Relaxed surfaces of Pd7Sc8Sb8Ba2S2 (P-4m2)

Miller indices refer to the conventional cell with roughly a = 4.5 Å, c = 31.7 Å. A slab's termination, or an adsorbate's site, needn't be the most stable one. Unless it was free, the lattice is the bulk crystal's, which may come from another functional.

A (001) slab with Ba2S2 beyond the crystal's formula (4 Ba, 7 Pd, 4 S, 8 Sb and 8 Sc atoms), relaxed in r2SCAN:
31
Lattice="4.4563 0 0 0 4.4563 0 0 0 51.1234" pbc="T T F"
S 2.228 0 8.055
Ba 0 2.228 8.143
Ba 2.228 0 11.217
S 0 2.228 11.458
Sc 0 2.228 14.207
Sb 2.228 0 14.48
Pd 2.228 2.228 16.008
Sc 2.228 0 17.591
Sb 0 2.228 17.573
Pd 0 0 19.178
Sb 2.228 0 20.777
Sc 0 2.228 20.769
Pd 2.228 2.228 22.371
Sc 2.228 0 23.966
Sb 0 2.228 23.966
Pd 0 0 25.562
Sb 2.228 0 27.158
Sc 0 2.228 27.158
Pd 2.228 2.228 28.752
Sb 0 2.228 30.346
Sc 2.228 0 30.355
Pd 0 0 31.946
Sc 0 2.228 33.533
Sb 2.228 0 33.551
Pd 2.228 2.228 35.116
Sb 0 2.228 36.643
Sc 2.228 0 36.917
S 2.228 0 39.665
Ba 0 2.228 39.907
Ba 2.228 0 42.98
S 0 2.228 43.069

A (001) slab (2 Ba, 7 Pd, 2 S, 8 Sb and 8 Sc atoms), relaxed in r2SCAN:
27
Lattice="4.4563 0 0 0 4.4563 0 0 0 44.4973" pbc="T T F"
Ba 2.228 0 7.926
S 0 2.228 8.28
Sc 0 2.228 10.914
Sb 2.228 0 11.159
Pd 2.228 2.228 12.694
Sc 2.228 0 14.277
Sb 0 2.228 14.258
Pd 0 0 15.863
Sb 2.228 0 17.463
Sc 0 2.228 17.456
Pd 2.228 2.228 19.057
Sc 2.228 0 20.652
Sb 0 2.228 20.652
Pd 0 0 22.249
Sb 2.228 0 23.845
Sc 0 2.228 23.845
Pd 2.228 2.228 25.44
Sc 2.228 0 27.041
Sb 0 2.228 27.035
Pd 0 0 28.634
Sb 2.228 0 30.239
Sc 0 2.228 30.221
Pd 2.228 2.228 31.803
Sb 0 2.228 33.339
Sc 2.228 0 33.584
S 2.228 0 36.218
Ba 0 2.228 36.571
